Relaxed surfaces of AgTa7S14 (P63/m)

Miller indices refer to the conventional cell with roughly a = 8.8 Å, c = 13.2 Å. A slab's termination, or an adsorbate's site, needn't be the most stable one. Unless it was free, the lattice is the bulk crystal's, which may come from another functional.

A (0001) slab (4 Ag, 56 S and 28 Ta atoms, net moment 2.6 μB), relaxed in r2SCAN:
88
Lattice="8.8706 0 0 0.0141 15.3235 0 0 0 28.1999" pbc="T T F"
Ag 4.459 7.659 7.657
S 3.807 0.715 9.224
S 0.66 1.818 9.248
S 6.366 2.911 9.223
S 3.172 4.005 9.208
S 0.008 5.098 9.238
S 2.499 7.285 9.249
S 8.268 8.382 9.206
S 5.127 9.542 9.238
S 1.924 10.592 9.197
S 7.615 11.684 9.22
S 4.443 12.767 9.234
S 5.74 6.144 9.256
S 1.271 13.853 9.254
S 6.974 14.962 9.256
Ta 0.004 0.017 10.765
Ta 5.674 1.137 10.787
Ta 2.591 2.201 10.785
Ta 8.243 3.278 10.787
Ta 5.048 4.29 10.785
Ta 1.913 5.418 10.786
Ta 7.655 6.598 10.786
Ta 4.458 7.677 10.791
Ta 1.26 8.821 10.775
Ta 7.059 9.842 10.779
Ta 3.775 10.938 10.782
Ta 0.637 11.978 10.778
Ta 6.35 13.114 10.781
Ta 3.195 14.235 10.78
S 3.804 0.714 12.344
S 0.67 1.841 12.33
S 6.365 2.916 12.35
S 0.006 5.103 12.333
S 5.733 6.154 12.286
S 2.504 7.291 12.285
S 8.274 8.384 12.346
S 5.126 9.536 12.296
S 7.615 11.681 12.339
S 4.444 12.763 12.326
S 1.288 13.829 12.315
S 6.95 14.956 12.32
S 3.173 4.006 12.357
S 1.922 10.588 12.353
Ag 4.441 7.676 14.065
Ag 0.016 15.309 14.135
S 1.269 3.655 15.843
S 6.948 4.746 15.85
S 2.534 12.397 15.847
S 1.938 0.371 15.915
S 7.579 1.508 15.914
S 4.436 2.559 15.867
S 3.772 5.821 15.87
S 0.638 6.948 15.855
S 6.377 8.029 15.88
S 3.169 9.156 15.885
S 0.013 10.223 15.873
S 5.712 11.305 15.861
S 8.201 13.45 15.904
S 5.052 14.601 15.854
Ta 5.658 1.064 17.413
Ta 2.529 2.244 17.414
Ta 8.265 3.372 17.415
Ta 5.069 4.383 17.413
Ta 1.851 5.461 17.415
Ta 7.639 6.525 17.413
Ta 4.438 7.644 17.435
Ta 1.261 8.751 17.42
Ta 6.977 9.871 17.419
Ta 3.819 11.008 17.422
Ta 0.682 12.047 17.418
Ta 6.268 13.143 17.421
Ta 3.197 14.164 17.425
Ta 8.869 15.308 17.409
S 7.573 1.517 18.944
S 6.353 8.024 18.943
S 3.185 9.133 18.946
S 1.943 0.377 18.951
S 4.435 2.564 18.962
S 1.27 3.656 18.991
S 6.947 4.751 18.977
S 3.782 5.844 18.951
S 0.635 6.947 18.976
S 0.013 10.219 18.966
S 5.712 11.302 18.979
S 2.532 12.393 19.003
S 8.2 13.444 18.962
S 5.059 14.604 18.993
Ag 8.854 0.003 20.543

A (0001) slab with F added as an adsorbate (4 Ag, 1 F, 56 S and 28 Ta atoms, net moment 1.9 μB), relaxed in r2SCAN with the first 45 atoms held:
89
Lattice="8.8706 0 0 0.0141 15.3235 0 0 0 28.1999" pbc="T T F"
Ag 4.459 7.659 6.407
S 1.924 10.592 7.947
S 3.807 0.715 7.974
S 0.66 1.818 7.998
S 6.366 2.911 7.973
S 3.172 4.005 7.958
S 0.008 5.098 7.988
S 5.74 6.144 8.006
S 2.499 7.285 7.999
S 8.268 8.382 7.956
S 5.127 9.542 7.988
S 7.615 11.684 7.97
S 4.443 12.767 7.984
S 1.271 13.853 8.004
S 6.974 14.962 8.006
Ta 0.004 0.017 9.515
Ta 5.674 1.137 9.537
Ta 2.591 2.201 9.535
Ta 8.243 3.278 9.537
Ta 5.048 4.29 9.535
Ta 1.913 5.418 9.536
Ta 7.655 6.598 9.536
Ta 4.458 7.677 9.541
Ta 1.26 8.821 9.525
Ta 7.059 9.842 9.529
Ta 3.775 10.938 9.532
Ta 0.637 11.978 9.528
Ta 6.35 13.114 9.531
Ta 3.195 14.235 9.53
S 5.733 6.154 11.036
S 2.504 7.291 11.035
S 5.126 9.536 11.046
S 3.804 0.714 11.094
S 0.67 1.841 11.08
S 6.365 2.916 11.1
S 3.173 4.006 11.107
S 0.006 5.103 11.083
S 8.274 8.384 11.096
S 1.922 10.588 11.103
S 7.615 11.681 11.089
S 4.444 12.763 11.076
S 1.288 13.829 11.065
S 6.95 14.956 11.07
Ag 4.441 7.676 12.815
Ag 0.016 15.309 12.885
S 1.295 3.642 14.626
S 6.981 4.734 14.625
S 3.804 5.817 14.638
S 0.666 6.948 14.618
S 6.401 8.034 14.643
S 3.196 9.165 14.649
S 0.042 10.24 14.649
S 5.745 11.323 14.638
S 2.558 12.414 14.632
S 5.088 14.609 14.649
S 1.935 0.364 14.712
S 7.629 1.475 14.717
S 4.462 2.548 14.657
S 8.242 13.491 14.706
Ta 5.697 1.069 16.221
Ta 2.555 2.232 16.211
Ta 8.289 3.36 16.206
Ta 5.103 4.382 16.191
Ta 1.876 5.465 16.183
Ta 7.666 6.528 16.178
Ta 4.463 7.653 16.201
Ta 1.288 8.753 16.187
Ta 7.006 9.876 16.192
Ta 3.853 11.012 16.197
Ta 0.707 12.059 16.214
Ta 6.306 13.146 16.219
Ta 3.219 14.174 16.223
Ta 0.037 15.31 16.3
S 3.809 5.848 17.717
S 0.66 6.949 17.74
S 6.378 8.023 17.708
S 3.209 9.134 17.713
S 0.04 10.211 17.739
S 1.995 0.384 17.761
S 7.597 1.532 17.752
S 4.464 2.578 17.752
S 1.3 3.668 17.77
S 6.973 4.761 17.75
S 5.74 11.294 17.759
S 2.566 12.389 17.787
S 8.224 13.427 17.767
S 5.094 14.606 17.788
Ag 0.043 15.302 19.34
F 0.006 0.015 21.315

A (0001) slab with F added as an adsorbate (4 Ag, 1 F, 56 S and 28 Ta atoms, net moment 1.8 μB), relaxed in r2SCAN with the first 45 atoms held:
89
Lattice="8.8706 0 0 0.0141 15.3235 0 0 0 28.1999" pbc="T T F"
Ag 4.459 7.659 6.407
S 1.924 10.592 7.947
S 3.807 0.715 7.974
S 0.66 1.818 7.998
S 6.366 2.911 7.973
S 3.172 4.005 7.958
S 0.008 5.098 7.988
S 5.74 6.144 8.006
S 2.499 7.285 7.999
S 8.268 8.382 7.956
S 5.127 9.542 7.988
S 7.615 11.684 7.97
S 4.443 12.767 7.984
S 1.271 13.853 8.004
S 6.974 14.962 8.006
Ta 0.004 0.017 9.515
Ta 5.674 1.137 9.537
Ta 2.591 2.201 9.535
Ta 8.243 3.278 9.537
Ta 5.048 4.29 9.535
Ta 1.913 5.418 9.536
Ta 7.655 6.598 9.536
Ta 4.458 7.677 9.541
Ta 1.26 8.821 9.525
Ta 7.059 9.842 9.529
Ta 3.775 10.938 9.532
Ta 0.637 11.978 9.528
Ta 6.35 13.114 9.531
Ta 3.195 14.235 9.53
S 5.733 6.154 11.036
S 2.504 7.291 11.035
S 5.126 9.536 11.046
S 3.804 0.714 11.094
S 0.67 1.841 11.08
S 6.365 2.916 11.1
S 3.173 4.006 11.107
S 0.006 5.103 11.083
S 8.274 8.384 11.096
S 1.922 10.588 11.103
S 7.615 11.681 11.089
S 4.444 12.763 11.076
S 1.288 13.829 11.065
S 6.95 14.956 11.07
Ag 4.441 7.676 12.815
Ag 0.016 15.309 12.885
S 7.085 4.675 14.514
S 1.96 0.39 14.649
S 4.464 2.562 14.581
S 1.32 3.632 14.625
S 3.698 5.813 14.572
S 0.67 7.001 14.576
S 6.447 8.185 14.551
S 3.18 9.218 14.606
S 0.061 10.286 14.64
S 5.733 11.364 14.62
S 2.581 12.446 14.602
S 5.078 14.627 14.609
S 7.611 1.47 14.69
S 8.222 13.459 14.665
F 5.756 6.221 16.121
Ta 7.769 6.584 16.146
Ta 5.657 1.096 16.171
Ta 2.595 2.213 16.168
Ta 8.25 3.398 16.159
Ta 5.073 4.287 16.151
Ta 1.859 5.495 16.153
Ta 4.395 7.766 16.167
Ta 1.3 8.79 16.163
Ta 7 9.901 16.166
Ta 3.845 11.03 16.176
Ta 0.748 12.1 16.177
Ta 6.281 13.183 16.179
Ta 3.217 14.221 16.186
Ta 0.075 15.296 16.169
S 1.967 0.402 17.734
S 7.605 1.491 17.676
S 4.465 2.585 17.747
S 1.317 3.645 17.702
S 3.712 5.848 17.704
S 0.661 6.995 17.731
S 6.405 8.167 17.731
S 3.204 9.178 17.719
S 0.058 10.271 17.7
S 5.737 11.352 17.727
S 8.222 13.454 17.721
S 7.075 4.696 17.786
S 2.582 12.436 17.765
S 5.087 14.633 17.756
Ag 8.867 0.008 19.314
